Relaxed structures from a DFT study of these cases:
- interstitial N in TiSi2 (Fddd)
- a neutral Si vacancy in TiSi2 (Fddd)
- N trapped at a vacancy of Si in TiSi2 (Fddd)
- a neutral Ti vacancy in TiSi2 (Fddd)
- N trapped at a vacancy of Ti in TiSi2 (Fddd)
- N migration by the interstitial mechanism in TiSi2 (Fddd)

They can include metastable forms, forms that only their symmetry keeps from distorting, and reference structures, such as a clean host or a free molecule. Many lattices were held, and may come from another functional. Learned potentials proposed many of the starting structures, and made any amorphous part.

A supercell (1 N, 64 Si and 32 Ti atoms), relaxed in r2SCAN:
97
Lattice="0 8.2339 8.5237 0 -8.2339 8.5237 9.5627 -8.2339 0" pbc="T T T"
Si 8.358 -8.952 2.113
Ti 8.367 -6.182 2.127
Si 5.981 -4.836 2.125
Si 3.595 -3.399 2.113
Ti 1.195 -2.058 2.103
Si 1.196 0.714 2.121
Si 9.56 -10.992 4.203
Si 7.163 -9.562 4.237
Ti 9.546 -8.222 4.224
Ti 2.406 -4.128 4.224
Si 4.789 -2.789 4.237
Si 2.392 -1.358 4.203
Ti 4.785 -8.228 4.262
Si 7.157 -6.889 4.251
Si 4.796 -5.462 4.251
Si 9.548 -5.463 4.261
Ti 7.168 -4.122 4.262
Ti 4.773 -0.002 4.26
Si 2.388 1.344 4.262
Ti 8.352 -10.302 6.317
Si 1.181 -3.407 6.275
Ti 3.601 -2.048 6.317
Si 1.21 -0.71 6.275
Si 8.376 -13.071 6.401
Si 5.976 -8.96 6.391
Si 3.593 -7.521 6.4
Si 8.354 -7.5 6.368
Ti 1.203 -6.183 6.384
Ti 5.976 -6.175 6.396
Si 3.599 -4.85 6.368
Si 8.36 -4.83 6.4
Si 5.976 -3.39 6.391
Ti 8.356 -2.049 6.412
Si 5.968 -0.71 6.393
Si 3.576 0.721 6.401
Ti 1.187 2.067 6.384
Si 1.2 4.834 6.412
Si 9.422 -9.357 8.315
Si 2.53 -2.994 8.314
Si 7.176 -13.681 8.524
Si 7.186 -10.996 8.512
Si 4.784 -9.575 8.527
Ti 2.392 -8.232 8.523
Ti 7.167 -8.221 8.529
Si 0.004 -6.871 8.52
Si 4.784 -6.897 8.531
Si 2.389 -5.467 8.538
Si 7.169 -5.453 8.531
Ti 4.786 -4.129 8.529
Ti 9.561 -4.118 8.523
Ti 0.05 -4.019 8.522
Si 7.169 -2.776 8.527
Si 4.766 -1.355 8.512
Si 9.56 -1.341 8.522
Ti 2.34 -0.098 8.522
Ti 7.164 0.008 8.518
Si 4.776 1.331 8.524
Si 0.002 1.35 8.538
Si 2.386 2.755 8.52
Si 2.393 5.458 8.523
N 1.195 -2.058 8.915
Ti 5.982 -10.294 10.65
Si 3.596 -8.947 10.639
Si 8.357 -3.404 10.64
Ti 5.971 -2.056 10.65
Si 5.972 0.719 10.649
Si 1.194 3.403 10.645
Si 8.357 -11.64 10.682
Si 8.331 -8.933 10.68
Si 5.973 -7.508 10.662
Ti 3.591 -6.188 10.66
Ti 8.362 -6.163 10.66
Si 1.192 -4.886 10.678
Si 5.979 -4.843 10.662
Si 3.621 -3.418 10.681
Si 3.595 -0.71 10.683
Si 1.198 0.77 10.678
Ti 3.586 2.065 10.651
Ti 1.195 -2.059 10.805
Si 7.162 -9.581 12.797
Si 7.175 -6.893 12.792
Si 4.778 -5.457 12.792
Ti 2.385 -4.112 12.8
Ti 7.18 -4.114 12.784
Si 4.791 -2.769 12.797
Ti 0.005 -0.005 12.8
Si 2.404 1.346 12.785
Si 0.001 2.773 12.785
Si 9.529 -11.049 12.859
Si 2.423 -1.301 12.858
Si 8.37 -7.505 14.918
Ti 5.976 -6.175 14.923
Si 3.583 -4.846 14.918
Si 5.985 -3.407 14.917
Ti 3.596 -2.067 14.936
Si 1.19 -0.716 14.936
Ti 4.788 -4.125 17.041

A supercell (1 N, 64 Si and 32 Ti atoms), relaxed in r2SCAN:
97
Lattice="0 8.2339 8.5237 0 -8.2339 8.5237 9.5627 -8.2339 0" pbc="T T T"
Si 0.98 0.452 1.823
Si 8.351 -8.98 2.142
Ti 8.366 -6.157 2.115
Si 5.985 -4.84 2.136
Si 3.598 -3.413 2.134
Ti 1.2 -2.136 2.099
N 1.782 1.04 3.187
Si 2.433 -1.462 4.237
Ti 0.117 0.093 4.208
Si 7.189 -9.569 4.258
Ti 4.8 -8.234 4.252
Si 7.186 -6.867 4.259
Si 4.791 -5.452 4.268
Si 9.549 -5.376 4.296
Ti 2.393 -4.144 4.263
Ti 7.174 -4.106 4.266
Si 0.01 -2.775 4.254
Si 4.795 -2.8 4.267
Ti 4.784 -0.015 4.277
Si 2.6 1.593 4.56
Si 8.365 -13.061 6.385
Ti 8.382 -10.286 6.387
Si 5.993 -8.939 6.384
Si 3.594 -7.506 6.363
Si 8.391 -7.509 6.382
Ti 1.199 -6.164 6.371
Ti 5.981 -6.178 6.398
Si 3.582 -4.847 6.404
Si 8.343 -4.816 6.413
Si 1.199 -3.38 6.386
Si 5.973 -3.408 6.397
Ti 3.593 -2.07 6.401
Ti 8.352 -2.051 6.391
Si 1.228 -0.687 6.369
Si 5.987 -0.725 6.396
Si 1.173 4.864 6.412
Si 3.645 0.643 6.484
Ti 1.175 2.107 6.475
Si 9.508 -15.049 8.433
Ti 2.415 -8.281 8.438
Si 7.163 -13.683 8.52
Ti 4.798 -12.356 8.525
Ti 9.558 -12.339 8.516
Si 7.178 -10.999 8.519
Si 4.807 -9.592 8.504
Ti 7.17 -8.229 8.518
Si 4.76 -6.899 8.534
Si 2.359 -5.486 8.546
Si 7.157 -5.468 8.532
Ti 4.769 -4.122 8.53
Si 2.388 -2.794 8.531
Si 7.162 -2.787 8.524
Si 0.005 -1.327 8.512
Si 4.786 -1.347 8.531
Ti 2.388 -0.01 8.544
Ti 7.184 -0.006 8.519
Ti 0.002 4.113 8.534
Si 2.414 5.428 8.505
Si 0.003 6.868 8.491
Si 9.556 -6.9 8.552
Si 4.805 1.356 8.554
Si 2.407 2.764 8.557
Si 8.355 -11.606 10.649
Si 3.601 -9.027 10.622
Si 8.359 -8.956 10.648
Ti 5.976 -10.301 10.651
Si 5.965 -7.54 10.657
Ti 3.47 -6.264 10.707
Ti 8.351 -6.173 10.663
Si 5.961 -4.838 10.659
Si 1.154 -4.705 10.681
Si 3.577 -3.399 10.663
Si 8.36 -3.397 10.652
Ti 5.981 -2.06 10.659
Ti 1.195 -2.026 10.653
Si 3.594 -0.72 10.657
Si 1.198 0.716 10.661
Si 5.996 0.713 10.656
Ti 3.597 2.055 10.669
Si 1.194 3.378 10.658
Si 9.553 -10.993 12.783
Si 7.165 -9.566 12.78
Ti 9.554 -8.23 12.771
Si 7.155 -6.885 12.784
Si 9.557 -5.453 12.782
Si 4.795 -5.428 12.774
Ti 7.169 -4.114 12.781
Ti 2.389 -4.04 12.819
Si 4.79 -2.777 12.787
Si 2.395 -1.318 12.782
Si 2.39 1.346 12.778
Si 8.346 -7.529 14.886
Ti 5.967 -6.168 14.92
Si 3.585 -4.811 14.949
Si 5.988 -3.387 14.916
Ti 3.586 -2.052 14.907
Si 1.181 -0.704 14.883

A supercell (1 N, 64 Si and 32 Ti atoms), relaxed in r2SCAN:
97
Lattice="0 8.2339 8.5237 0 -8.2339 8.5237 9.5627 -8.2339 0" pbc="T T T"
Si 8.376 -8.946 2.137
Ti 8.366 -6.181 2.137
Si 5.958 -4.846 2.13
Si 3.582 -3.405 2.126
Ti 1.206 -2.055 2.134
Si 1.199 0.725 2.134
Si 7.203 -9.565 4.271
Ti 4.796 -8.219 4.274
Si 7.178 -6.888 4.27
Si 4.771 -5.456 4.263
Si 9.554 -5.447 4.267
Ti 2.396 -4.112 4.258
Ti 7.157 -4.124 4.271
Si 0.013 -2.772 4.256
Si 4.776 -2.78 4.259
Si 2.393 -1.337 4.256
Ti 0.006 0.009 4.263
Ti 4.776 0.008 4.266
Si 2.394 1.363 4.264
Si 8.393 -13.085 6.4
Ti 8.369 -10.298 6.383
Si 5.982 -8.956 6.397
Si 3.579 -7.513 6.403
Si 8.368 -7.518 6.392
Ti 1.203 -6.193 6.392
Ti 5.969 -6.181 6.391
Si 3.578 -4.836 6.394
Si 8.364 -4.825 6.392
Si 1.194 -3.401 6.381
Si 5.963 -3.397 6.398
Ti 8.358 -2.059 6.406
Ti 3.585 -2.049 6.372
Si 1.2 -0.716 6.384
Si 5.978 -0.711 6.389
Si 3.581 0.734 6.393
Ti 1.191 2.061 6.393
Si 1.191 4.85 6.387
Si 7.174 -13.686 8.531
Si 7.162 -10.992 8.524
Si 4.773 -9.572 8.525
Si 9.521 -9.524 8.465
Ti 2.39 -8.239 8.537
Ti 7.158 -8.229 8.519
Si 0 -6.892 8.527
Si 4.774 -6.893 8.528
Si 9.556 -6.887 8.521
Si 7.184 -5.465 8.51
Si 2.38 -5.448 8.529
Ti 0 -4.098 8.534
Ti 4.773 -4.114 8.541
Si 2.377 -2.817 8.463
Si 7.181 -2.786 8.523
Si 4.785 -1.384 8.52
Si 9.546 -1.354 8.549
Ti 2.389 -0.004 8.516
Ti 7.174 -0.002 8.525
Si 4.779 1.324 8.522
Si 2.392 2.776 8.518
Ti 0.005 4.111 8.52
Ti 4.776 4.11 8.52
Si 2.386 5.451 8.528
Si 8.291 -11.676 10.645
Si 6.069 -4.88 10.646
Ti 1.001 -2.043 10.612
Si 3.717 -0.729 10.606
Si 1.179 0.737 10.636
Ti 5.966 -10.288 10.655
Si 3.583 -8.942 10.66
Si 8.281 -8.909 10.67
Si 5.962 -7.509 10.657
Ti 8.374 -6.173 10.653
Ti 3.582 -6.143 10.659
Si 1.155 -4.887 10.654
Si 8.392 -3.403 10.656
Ti 6.044 -2.063 10.662
Si 6.008 0.74 10.666
Ti 3.577 2.025 10.657
Si 1.202 3.398 10.653
Si 3.896 -3.495 10.776
N 2.749 -2.208 11.337
Ti 2.401 -4.025 12.748
Si 9.506 -11.028 12.809
Si 7.146 -9.588 12.797
Si 7.172 -6.9 12.782
Si 4.812 -5.439 12.78
Ti 7.217 -4.129 12.803
Ti 0.015 -0.031 12.776
Si 2.389 1.322 12.779
Si 0.016 2.772 12.784
Si 4.957 -2.747 12.882
Si 2.377 -1.268 12.883
Si 8.37 -7.517 14.915
Ti 5.982 -6.184 14.92
Si 3.582 -4.836 14.901
Ti 3.595 -2.067 14.933
Si 6.021 -3.441 14.952
Si 1.139 -0.724 14.986

A supercell (1 N, 64 Si and 32 Ti atoms), relaxed in r2SCAN:
97
Lattice="0 8.2339 8.5237 0 -8.2339 8.5237 9.5627 -8.2339 0" pbc="T T T"
Si 8.381 -8.95 2.146
Ti 8.372 -6.166 2.134
Si 5.965 -4.846 2.131
Si 3.576 -3.389 2.132
Ti 1.193 -2.05 2.124
Si 1.19 0.718 2.139
Si -0.001 -2.78 4.25
Si 2.409 -1.334 4.238
Si 7.165 -9.571 4.257
Ti 4.785 -8.228 4.267
Si 7.177 -6.883 4.265
Si 4.78 -5.447 4.269
Ti 2.388 -4.104 4.276
Ti 7.171 -4.113 4.256
Si 4.774 -2.78 4.265
Ti 0.014 -0.002 4.3
Ti 4.781 -0.001 4.265
Si 2.389 1.339 4.262
Si 0.003 2.788 4.261
Si 8.363 -13.09 6.382
Ti 8.315 -10.332 6.367
Si 5.952 -8.961 6.386
Si 3.589 -7.53 6.407
Si 8.341 -7.534 6.412
Ti 1.192 -6.168 6.398
Ti 5.969 -6.181 6.393
Si 3.584 -4.833 6.399
Si 8.366 -4.841 6.381
Si 5.985 -3.4 6.396
Si 1.179 -3.341 6.393
Ti 8.376 -2.062 6.38
Ti 3.583 -2.044 6.399
Si 1.233 -0.77 6.45
Si 5.989 -0.703 6.395
Si 3.611 0.757 6.37
Ti 1.197 2.075 6.383
Si 1.19 4.843 6.377
N 0.79 -0.541 8.445
Si 7.174 -13.709 8.523
Ti 9.558 -12.369 8.515
Si 6.999 -11.129 8.475
Si 4.746 -9.58 8.519
Ti 2.376 -8.233 8.524
Ti 7.085 -8.233 8.533
Si 9.511 -7.01 8.508
Si -0.001 -6.9 8.527
Si 4.763 -6.89 8.527
Si 2.392 -5.474 8.524
Si 7.166 -5.448 8.522
Ti 4.794 -4.13 8.526
Si 2.458 -2.904 8.524
Si 7.193 -2.786 8.517
Si 4.847 -1.368 8.51
Ti 7.186 -0.003 8.528
Si 4.867 1.377 8.541
Si 2.389 2.796 8.518
Ti 0.006 4.108 8.511
Ti 4.756 4.105 8.519
Si 2.382 5.466 8.517
Si 0.001 6.895 8.518
Ti 2.56 0.055 8.552
Si 9.043 -9.863 8.724
Si 8.345 -11.646 10.644
Ti 8.393 -6.19 10.633
Si 8.377 -3.401 10.645
Ti 1.198 -1.98 10.573
Si 1.209 3.438 10.647
Ti 5.954 -10.295 10.658
Si 3.579 -8.947 10.653
Si 8.254 -8.868 10.736
Si 5.944 -7.502 10.665
Ti 3.581 -6.169 10.662
Si 1.198 -4.825 10.658
Si 5.983 -4.842 10.656
Si 3.611 -3.396 10.663
Ti 5.993 -2.063 10.655
Si 3.629 -0.738 10.676
Si 6.004 0.705 10.67
Ti 3.593 2.063 10.656
Si 1.243 0.866 10.761
Si 0.009 -2.763 12.748
Si 7.148 -9.601 12.805
Si 7.179 -6.886 12.778
Si 4.781 -5.457 12.784
Ti 2.391 -4.117 12.781
Ti 7.177 -4.113 12.779
Si 4.774 -2.756 12.772
Si 2.383 -1.331 12.768
Ti 0.009 0.004 12.792
Si 2.426 1.356 12.828
Si 0.013 2.778 12.781
Si 8.369 -7.519 14.91
Ti 5.985 -6.176 14.905
Si 3.576 -4.84 14.912
Si 5.925 -3.426 14.876
Ti 3.572 -2.061 14.902
Si 1.195 -0.723 14.913

A supercell (1 N, 64 Si and 32 Ti atoms), relaxed in r2SCAN:
97
Lattice="0 8.2339 8.5237 0 -8.2339 8.5237 9.5627 -8.2339 0" pbc="T T T"
Ti 4.79 -4.128 0.004
Si 8.365 -8.947 2.132
Ti 8.412 -6.162 2.118
Si 6.002 -4.821 2.122
Si 3.596 -3.392 2.124
Ti 1.193 -2.048 2.132
Si 1.203 0.743 2.112
Si 4.799 -5.463 4.233
Ti 2.38 -4.107 4.222
Si 2.396 1.347 4.249
Si 9.557 -11.008 4.261
Si 7.187 -9.572 4.268
Ti 4.807 -8.221 4.258
Si 7.184 -6.886 4.252
Si 9.519 -5.473 4.329
Ti 7.172 -4.108 4.264
Si 4.775 -2.769 4.271
Si 2.396 -1.331 4.27
Ti 0.014 0.004 4.257
Ti 4.776 0.002 4.266
Ti 1.146 -6.23 6.275
Si 3.594 -4.79 6.295
Si 8.377 -13.077 6.385
Ti 8.373 -10.3 6.401
Si 5.989 -8.975 6.392
Si 3.58 -7.596 6.357
Si 8.364 -7.532 6.389
Ti 5.965 -6.194 6.376
Si 8.343 -4.835 6.407
Si 1.2 -3.418 6.385
Si 5.956 -3.415 6.417
Ti 3.564 -2.087 6.421
Ti 8.342 -2.074 6.402
Si 1.197 -0.744 6.402
Si 5.956 -0.733 6.399
Si 3.581 0.711 6.385
Ti 1.197 2.043 6.402
Si 1.179 4.819 6.418
Si 2.619 -5.908 8.146
Si 7.182 -13.701 8.513
Si 7.193 -11.012 8.544
Si 4.789 -9.587 8.53
Ti 2.382 -8.337 8.512
Ti 7.164 -8.237 8.527
Si 4.823 -6.955 8.526
Si 0.001 -6.927 8.474
Si 9.547 -6.889 8.517
Si 7.139 -5.457 8.518
Ti 0.051 -4.162 8.527
Ti 4.694 -4.148 8.548
Ti 9.538 -4.127 8.529
Si 7.147 -2.776 8.54
Si 0.009 -1.351 8.535
Si 9.538 -1.351 8.53
Si 4.766 -1.325 8.532
Ti 2.384 0.036 8.522
Ti 7.17 -0.004 8.519
Si 4.787 1.338 8.516
Si 2.38 2.779 8.52
Si 2.379 5.426 8.532
Si 2.365 -2.806 8.582
N 2.207 -4.68 9.263
Ti 8.345 -6.166 10.636
Ti 3.53 -6.082 10.607
Si 3.588 -0.656 10.65
Si 1.185 0.745 10.643
Si 5.989 0.732 10.646
Ti 3.595 2.071 10.635
Si 1.19 3.407 10.634
Si 8.393 -11.608 10.652
Ti 5.981 -10.286 10.66
Si 3.589 -8.953 10.666
Si 8.362 -8.95 10.654
Si 5.964 -7.513 10.663
Si 5.957 -4.814 10.653
Si 8.357 -3.391 10.657
Ti 1.195 -1.992 10.698
Ti 5.973 -2.032 10.67
Si 1.163 -4.774 10.778
Si 3.625 -3.217 10.785
Si 9.543 -5.439 12.739
Si 2.407 1.353 12.741
Si 7.163 -9.568 12.794
Si 7.162 -6.883 12.775
Si 4.769 -5.45 12.783
Ti 2.395 -4.09 12.838
Ti 7.164 -4.117 12.785
Si 0.002 -2.77 12.809
Si 4.828 -2.754 12.844
Si 2.411 -1.327 12.813
Ti 0.004 0.005 12.773
Si 8.342 -7.545 14.897
Ti 5.973 -6.181 14.91
Si 3.591 -4.84 14.929
Si 6 -3.413 14.94
Ti 3.583 -2.071 14.937
Si 1.163 -0.763 14.905

A supercell (1 N, 63 Si and 32 Ti atoms), relaxed in r2SCAN:
96
Lattice="0 8.2339 8.5237 0 -8.2339 8.5237 9.5627 -8.2339 0" pbc="T T T"
Ti 4.782 -4.123 0.007
Si 8.375 -8.963 2.129
Ti 8.383 -6.163 2.125
Si 5.981 -4.825 2.128
Si 3.584 -3.39 2.128
Ti 1.196 -2.072 2.126
Si 1.205 0.724 2.113
N 8.545 -6.02 4.017
Si 9.559 -10.973 4.266
Si 7.181 -9.549 4.262
Ti 9.516 -8.075 4.262
Si 4.796 -5.475 4.267
Ti 7.284 -4.278 4.273
Ti 2.397 -4.105 4.264
Si 4.779 -2.776 4.254
Si 2.378 -1.316 4.259
Ti 4.762 0.007 4.269
Si 2.355 1.403 4.26
Si 7.102 -7.016 4.399
Si 8.371 -13.067 6.386
Ti 8.362 -10.3 6.405
Si 5.971 -8.964 6.413
Si 3.576 -7.518 6.394
Ti 1.202 -6.166 6.381
Si 3.591 -4.828 6.389
Si 1.196 -3.383 6.388
Si 5.98 -3.406 6.373
Ti 3.589 -2.058 6.38
Ti 8.37 -2.07 6.393
Si 1.18 -0.706 6.371
Si 5.977 -0.723 6.389
Si 3.56 0.725 6.388
Ti 1.157 2.081 6.382
Si 1.17 4.795 6.372
Si 8.36 -7.499 6.495
Ti 5.956 -6.179 6.45
Si 8.295 -4.833 6.553
Si 7.168 -13.674 8.49
Ti 9.561 -12.346 8.508
Si 7.163 -11.007 8.529
Si 4.767 -9.585 8.529
Ti 2.385 -8.238 8.525
Si 0.02 -6.913 8.487
Si 4.767 -6.908 8.543
Si 2.399 -5.463 8.51
Ti 4.788 -4.114 8.52
Si 2.399 -2.774 8.517
Si 7.168 -2.772 8.523
Si 0.009 -1.341 8.522
Si 4.786 -1.337 8.518
Ti 2.383 0.001 8.519
Ti 7.171 -0.001 8.515
Si 4.777 1.333 8.521
Si 2.381 2.775 8.519
Si 2.393 5.454 8.513
Si 0.001 6.893 8.524
Ti 7.162 -8.248 8.559
Si 7.149 -5.481 8.591
Si 0.01 1.344 8.571
Ti 0.009 4.131 8.56
Si 8.375 -11.601 10.649
Si 1.27 -4.804 10.588
Si 3.602 -3.386 10.647
Ti 5.975 -10.282 10.655
Si 3.579 -8.953 10.658
Si 8.37 -8.966 10.666
Si 5.972 -7.513 10.678
Ti 3.592 -6.17 10.656
Ti 8.369 -6.18 10.688
Si 5.969 -4.825 10.674
Si 8.362 -3.395 10.666
Ti 1.202 -2.072 10.662
Ti 5.982 -2.051 10.657
Si 3.588 -0.72 10.652
Si 1.207 0.704 10.672
Si 5.974 0.722 10.657
Ti 3.592 2.065 10.654
Si 1.202 3.396 10.667
Si 7.175 -9.602 12.789
Si 7.172 -6.905 12.799
Si 4.779 -5.456 12.795
Ti 2.429 -4.092 12.783
Ti 7.175 -4.113 12.79
Si 0.02 -2.803 12.795
Si 4.796 -2.768 12.784
Si 2.39 -1.337 12.79
Ti 0.005 -0.02 12.791
Ti 4.779 -0.007 12.787
Si 2.393 1.342 12.783
Si 0.006 2.774 12.791
Si 8.369 -7.524 14.909
Ti 5.974 -6.181 14.914
Si 3.588 -4.837 14.92
Si 5.978 -3.402 14.919
Ti 3.589 -2.066 14.91
Si 1.198 -0.731 14.916

A supercell (1 N, 64 Si and 31 Ti atoms), relaxed in r2SCAN:
96
Lattice="0 8.2339 8.5237 0 -8.2339 8.5237 9.5627 -8.2339 0" pbc="T T T"
Ti 8.367 -6.141 2.111
Si 5.975 -4.834 2.124
Si 3.588 -3.399 2.124
Ti 1.196 -2.092 2.111
Si 8.455 -8.857 2.26
Si 1.107 0.624 2.26
Si 9.542 -11.095 4.219
Si 7.129 -9.627 4.238
Si 7.086 -6.857 4.181
Si 2.477 -1.377 4.18
Si 2.432 1.393 4.238
Si 0.022 2.86 4.22
Si 4.782 -5.448 4.251
Ti 2.389 -4.132 4.252
Ti 7.174 -4.101 4.252
Si 4.781 -2.785 4.251
N 9.556 -8.242 5.675
Si 8.368 -13.06 6.395
Ti 8.407 -10.218 6.389
Si 5.995 -8.942 6.397
Si 3.575 -7.518 6.396
Ti 1.196 -6.172 6.394
Ti 6.006 -6.191 6.367
Si 8.38 -4.858 6.381
Si 3.587 -4.839 6.382
Si 1.183 -3.374 6.381
Si 5.976 -3.394 6.382
Ti 8.367 -2.061 6.394
Ti 3.557 -2.043 6.367
Si 5.988 -0.716 6.396
Si 3.567 0.709 6.397
Ti 1.157 1.986 6.39
Si 1.196 4.827 6.395
Si 8.291 -7.406 6.485
Si 1.273 -0.824 6.485
Si 7.167 -13.697 8.514
Si 7.183 -11.005 8.517
Si 4.794 -9.582 8.519
Ti 2.382 -8.224 8.542
Si 0.023 -6.911 8.544
Si 4.794 -6.901 8.511
Si 2.388 -5.466 8.522
Si 7.173 -5.446 8.53
Ti 0 -4.129 8.531
Ti 4.781 -4.116 8.519
Si 2.39 -2.786 8.53
Si 7.175 -2.767 8.522
Si 4.769 -1.331 8.511
Si 9.54 -1.322 8.544
Ti 7.181 -0.009 8.542
Si 4.769 1.35 8.519
Si 2.38 2.773 8.517
Ti 0 4.13 8.531
Si 2.396 5.464 8.514
Ti 7.171 -8.24 8.567
Si 9.557 -6.898 8.586
Si 0.007 -1.335 8.587
Ti 2.392 0.008 8.567
Si 8.372 -11.623 10.647
Si 3.614 -8.928 10.631
Ti 3.587 -6.187 10.642
Si 1.216 -4.851 10.645
Si 8.347 -3.382 10.644
Ti 5.976 -2.046 10.642
Si 5.949 0.695 10.631
Si 1.19 3.39 10.647
Ti 5.992 -10.294 10.653
Si 8.377 -8.94 10.688
Si 5.986 -7.506 10.669
Ti 8.354 -6.175 10.674
Si 5.973 -4.836 10.656
Si 3.589 -3.397 10.656
Ti 1.209 -2.058 10.675
Si 3.577 -0.727 10.669
Si 1.186 0.706 10.688
Ti 3.571 2.061 10.653
Si 7.172 -9.581 12.793
Ti 4.784 -8.231 12.785
Si 7.177 -6.894 12.803
Si 4.768 -5.455 12.78
Si 9.558 -5.443 12.789
Ti 2.389 -4.102 12.782
Ti 7.174 -4.131 12.781
Si 0.005 -2.792 12.789
Si 4.795 -2.779 12.78
Si 2.386 -1.339 12.803
Ti 0 0 12.809
Ti 4.779 -0.002 12.785
Si 2.391 1.348 12.793
Si 8.369 -7.513 14.937
Ti 5.967 -6.17 14.915
Si 3.578 -4.842 14.908
Si 5.985 -3.391 14.908
Ti 3.596 -2.064 14.915
Si 1.194 -0.72 14.937
Ti 4.782 -4.116 17.035
